Relaxed point defects in GaAs (P63mc)

Each is one defect in a periodic cell, named by the atoms that it adds and removes. Nearby atoms may have rearranged, and its site needn't be the most stable one. Unless it was free, the lattice is the bulk crystal's, which may come from another functional.

Ga in place of one As atom (As47Ga49, charge -2), relaxed in r2SCAN:
96
Lattice="0 0 13.1727 11.9826 6.9181 0 0 13.8363 0" pbc="T T T"
Ga 1.969 5.754 0.018
Ga 5.983 5.758 0.013
Ga 9.979 5.79 0.021
Ga 3.994 9.22 0.012
Ga 8.007 9.206 0.016
Ga 2.005 12.705 0.014
Ga 5.998 12.677 0.012
Ga 10.009 12.679 0.022
Ga 3.971 16.121 0.024
Ga 7.986 16.143 0.007
Ga 11.978 16.15 0.014
Ga 11.974 9.218 0.089
Ga 0.011 2.314 2.46
As 1.978 5.786 2.479
As 5.985 5.763 2.476
As 9.966 5.777 2.482
As 3.999 9.217 2.472
As 7.983 9.203 2.479
As 2.034 12.678 2.474
As 5.992 12.682 2.475
As 9.995 12.719 2.48
As 4.003 16.114 2.485
As 11.981 16.147 2.477
As 7.989 16.154 2.467
Ga 1.916 1.183 3.27
Ga 3.967 4.599 3.27
Ga 7.988 4.611 3.287
Ga 2 8.073 3.284
Ga 5.986 8.074 3.287
Ga 10.061 8.123 3.273
Ga 3.993 11.513 3.285
Ga 7.999 11.522 3.268
Ga 11.966 11.451 3.267
Ga -0.001 11.551 3.265
Ga 5.999 14.997 3.281
Ga 9.968 15.002 3.287
As 7.992 11.526 5.749
As 11.977 18.457 5.747
As 3.977 4.601 5.751
As 7.98 4.611 5.76
As 1.991 8.073 5.76
As 5.984 8.067 5.76
As 9.967 8.058 5.763
As 3.993 11.523 5.76
As 11.974 11.55 5.761
As 2.01 14.978 5.764
As 5.989 14.986 5.757
As 9.98 14.99 5.761
Ga 0 2.307 6.569
Ga 1.983 5.761 6.593
Ga 5.975 5.757 6.586
Ga 9.981 5.772 6.596
Ga 3.992 9.221 6.596
Ga 7.995 9.216 6.59
Ga 1.999 12.69 6.593
Ga 5.998 12.677 6.586
Ga 9.992 12.679 6.598
Ga 3.987 16.131 6.599
Ga 7.985 16.141 6.592
Ga 11.979 16.154 6.586
As 0.002 2.308 9.043
As 7.98 9.234 9.048
As 4.002 2.313 9.059
As 2.007 5.769 9.052
As 5.99 5.767 9.056
As 0.001 9.227 9.056
As 3.994 9.223 9.064
As 1.999 12.672 9.05
As 5.991 12.686 9.056
As 9.976 12.688 9.058
As 7.989 16.144 9.058
As 9.988 19.593 9.055
Ga 3.99 4.613 9.901
Ga 7.984 4.614 9.891
Ga 1.99 8.068 9.894
Ga 5.99 8.073 9.892
Ga 9.97 8.069 9.873
Ga 3.99 11.531 9.892
Ga 7.982 11.531 9.901
Ga 11.978 11.54 9.881
Ga 2 14.981 9.879
Ga 5.985 14.991 9.894
Ga 9.981 14.989 9.89
Ga 11.98 18.45 9.899
As 1.979 1.158 12.316
As 7.985 4.614 12.349
As 9.991 8.074 12.308
As 11.973 11.513 12.318
As 9.981 14.989 12.348
As 3.98 4.603 12.361
As 1.989 8.07 12.353
As 5.988 8.067 12.351
As 3.994 11.525 12.351
As 7.996 11.525 12.359
As 5.984 14.987 12.352
As 11.978 18.458 12.358
